Relaxed structures: Im-3 IrP3(110) on Pm-3m BaZrO3(110)

1 cell of IrP3(110) on 2 of BaZrO3(110), with [1-1-1] along [1-11]; the film is strained by +4.6% and +4.6% in the plane and −2.6% along its normal. The learned potential PET-MAD placed the film on the substrate, for up to three pairs of terminations. DFT then relaxed up to 6 Å on each side of the interface, with the rest of the substrate held and the rest of the film rigid, and the same atoms of each slab alone.

The interface (14 Ba, 16 Ir, 42 O, 48 P and 14 Zr atoms), relaxed in r2SCAN+rVV10:
134
Lattice="4.1947 5.9322 0 -4.1947 5.9322 0 0 0 56" pbc="T T F"
O -2.095 4.788 6.778
O 2.1 4.788 6.778
O 0.003 2.797 7.72
O 0.003 8.73 7.72
Ba 0.002 0.053 7.773
Zr -2.096 3.191 7.845
Zr 2.099 3.191 7.845
Ba 0.002 5.985 7.773
O -2.096 7.266 9.167
O 2.098 7.266 9.167
O -2.099 4.259 9.492
O 2.096 4.259 9.492
Ba 0.001 2.973 10.822
O 0.001 5.914 10.775
Zr -2.097 5.969 10.776
Zr 2.097 5.969 10.776
Ba 0.001 8.905 10.822
O 0 11.846 10.775
O -2.097 4.449 12.274
O 2.097 4.449 12.274
O -2.097 7.415 12.274
O 2.097 7.415 12.274
Ba 0 0 13.757
Zr -2.097 2.966 13.757
O 0 2.966 13.757
Zr 2.097 2.966 13.757
Ba 0 5.932 13.757
O 0 8.898 13.757
O -2.097 4.449 15.24
O 2.097 4.449 15.24
O -2.097 7.415 15.24
O 2.097 7.415 15.24
O 0 0 16.724
Ba 0 2.966 16.724
Zr -2.097 5.932 16.724
O 0 5.932 16.724
Zr 2.097 5.932 16.724
Ba 0 8.898 16.724
O -2.097 4.449 18.206
O 2.097 4.449 18.206
O -2.097 7.415 18.206
O 2.097 7.415 18.206
Ba 0 0 19.69
Zr -2.097 2.966 19.69
O 0 2.966 19.69
Zr 2.097 2.966 19.69
Ba 0 5.932 19.69
O 0 8.898 19.69
O -2.097 4.449 21.173
O 2.097 4.449 21.173
O -2.097 7.415 21.173
O 2.097 7.415 21.173
O 0.004 0.015 22.591
Ba -0.009 2.971 22.611
O 0.005 5.941 22.61
Zr 2.123 5.935 22.632
Ba 0.029 8.916 22.624
Zr -2.104 5.92 22.679
O -2.09 4.371 24.056
O 2.07 4.379 24.065
O 2.046 7.335 24.183
O -2.026 7.269 24.304
O 0.02 2.788 25.334
Zr -2.046 2.932 25.537
Zr 2.106 3.004 25.494
Ba 0.088 6.022 25.532
O -0.011 8.953 25.561
Ba -4.162 5.951 26.175
O -1.698 4.698 26.848
O 1.845 4.609 26.914
P 1.228 3.571 28.043
P -1.145 3.791 28.093
Ir 1.932 7.804 28.123
P -0.159 7.081 28.712
P -3.263 6.285 29.432
P 2.908 6.289 29.492
Ir -2.265 4.222 30.188
Ir 1.93 4.19 30.183
P -0.23 8.774 30.16
P -0.173 5.415 30.296
P -1.332 2.135 31.017
P 0.972 2.113 30.967
P -0.195 7.102 31.834
P -3.182 5.024 32.197
P 2.805 5.024 32.227
Ir -2.291 7.144 32.966
Ir 1.906 7.155 32.98
P -1.402 9.259 33.735
P 1.025 9.277 33.731
P -0.19 1.259 34.151
P -1.338 6.258 34.938
P 0.967 6.267 34.94
P -0.192 2.933 35.7
Ir -2.286 4.18 35.74
Ir 1.905 4.182 35.739
P -0.185 11.36 35.782
P -1.351 8.032 36.539
P 0.956 8.04 36.544
P -0.188 1.166 37.332
P -1.41 5.019 37.75
P 1.017 5.034 37.743
Ir -2.288 7.147 38.502
Ir 1.908 7.148 38.501
P -1.402 3.327 39.259
P 1.025 3.345 39.255
P -0.19 7.192 39.676
P -3.228 6.267 40.464
P 2.857 6.258 40.462
P -0.192 8.865 41.224
Ir -2.29 4.182 41.263
Ir 1.909 4.18 41.264
P -0.185 5.428 41.306
P -1.351 2.1 42.063
P 0.956 2.108 42.068
P -0.188 7.098 42.856
P -3.177 5.034 43.267
P 2.785 5.019 43.274
Ir -2.287 7.148 44.026
Ir 1.906 7.147 44.027
P -1.408 9.28 44.807
P 1.033 9.269 44.807
P -0.19 1.286 45.209
P -1.356 6.184 45.938
P 0.958 6.207 45.929
P -0.157 2.986 46.742
Ir -2.252 4.181 46.816
Ir 1.916 4.238 46.794
P -0.165 11.415 46.863
P 0.911 7.828 47.529
P -1.331 8.038 47.477
P -0.067 1.298 48.354
P -1.291 5.207 48.741
P 0.857 5.598 48.676
Ir -2.211 7.157 49.263

The strained slab of Im-3 IrP3(110) alone (16 Ir and 48 P atoms), relaxed in r2SCAN+rVV10:
64
Lattice="4.1947 5.9322 0 -4.1947 5.9322 0 0 0 34.56" pbc="T T F"
Ir 2.066 7.173 6.483
P -1.197 3.227 6.973
P 1.022 2.807 7.069
P 0.032 7.08 7.402
P 2.987 6.292 8.246
P -3.142 6.542 8.213
P -0.058 8.81 8.902
Ir -2.144 4.19 8.951
Ir 2.026 4.152 8.952
P -0.045 5.418 9.024
P -1.256 2.184 9.808
P 1.064 2.179 9.848
P -0.075 7.105 10.576
P 2.918 5.041 10.974
P -3.061 5.051 10.967
Ir 2.021 7.181 11.746
Ir -2.17 7.172 11.761
P -1.284 9.278 12.511
P 1.143 9.296 12.507
P -0.072 1.278 12.927
P -1.22 6.277 13.714
P 1.085 6.286 13.716
P -0.074 2.952 14.476
Ir -2.168 4.199 14.516
Ir 2.023 4.201 14.515
P -0.067 11.379 14.558
P -1.233 8.051 15.315
P 1.074 8.059 15.32
P -0.07 1.185 16.108
P -1.292 5.038 16.526
P 1.136 5.053 16.519
Ir -2.17 7.166 17.278
Ir 2.026 7.167 17.277
P -1.284 3.346 18.035
P 1.143 3.364 18.031
P -0.072 7.211 18.452
P -3.11 6.286 19.24
P 2.975 6.277 19.238
Ir -2.172 4.201 20.039
Ir 2.027 4.199 20.04
P -0.074 8.884 20
P -0.067 5.447 20.082
P -1.233 2.119 20.839
P 1.074 2.127 20.844
P -0.07 7.117 21.632
P -3.059 5.053 22.043
P 2.903 5.038 22.05
Ir -2.169 7.167 22.802
Ir 2.024 7.166 22.803
P -1.29 9.3 23.583
P 1.151 9.288 23.584
P -0.072 1.305 23.985
P -1.238 6.203 24.714
P 1.076 6.226 24.705
P -0.039 3.005 25.518
Ir -2.134 4.2 25.592
Ir 2.034 4.257 25.57
P -0.047 11.434 25.639
P 1.029 7.847 26.305
P -1.213 8.057 26.253
P 0.051 1.317 27.13
P -1.173 5.226 27.517
P 0.975 5.617 27.452
Ir -2.093 7.176 28.039
